Orthorhombic CaTiAsI from first principles

The formula and the starting structure were drawn at random, so another structure may well be more stable.

Our DFT code relaxed the cell in PBEsol, with our DFT code's soft PAW datasets, plane waves to 420 eV, Gaussian smearing of 0.1 eV. That geometry also served for r2SCAN (VASP). A copy was also relaxed with the machine-learned potential PET-OMat-S.

Computing times, on virtual CPUs of a shared Intel Xeon (Granite Rapids) server
Method | k-points | One run
PBEsol (our DFT code) | 7×8×6 | 2.4 min on 1 CPU
r2SCAN (VASP) | 7×8×6 | not given
HSE06 (our DFT code) | 4×5×4 | 3 min on 4 CPUs
PET-OMat-S | n/a | under 1 s on 1 CPU
One run is the wall time to compute the 4-atom cell from scratch, at fixed geometry with those k-points, plus any analysis of its bands, orbitals and charges, which differs between methods.

A machine-learned potential finds that this structure, once disturbed, distorts and gains at least 58 meV per atom. The density of states is a broadened average over interpolated bands, and can be 20% or more from the value at the Fermi level itself. The formation energy's elemental references include the I2 molecule. The Fermi velocity is from interpolated bands, which at times puts it 10 to 20% too low. The spins were started parallel, and another order may lie lower.

The crystal is orthorhombic (Pmm2). Its primitive cell in extended XYZ format, in Å:
4
Lattice="4.9158 0 0 0 4.362 0 0 0 5.6975" pbc="T T T"
Ca 2.458 2.181 0.579
Ti 0 0 2.661
As 2.458 0 2.379
I 0 2.181 4.43

At 0 K, PET-OMat-S finds almost no stiffness against one strain.

Property | PBEsol | PET-OMat-S | r2SCAN
Formation energy (eV/atom) | −0.589 | −0.577 | n/a
Spin moment per atom (μB) | 0.50 | n/a | 0.50
Volume per atom (Å³) | 30.54 | 33.80 | n/a
Density of states at E_F (states/eV per atom) | 0.50 | n/a | 0.26
Mean Fermi velocity (10⁵ m/s) | 1.6 | n/a | 2.4

It has no band gap in PBEsol, and the states at the Fermi level are mainly Ti d.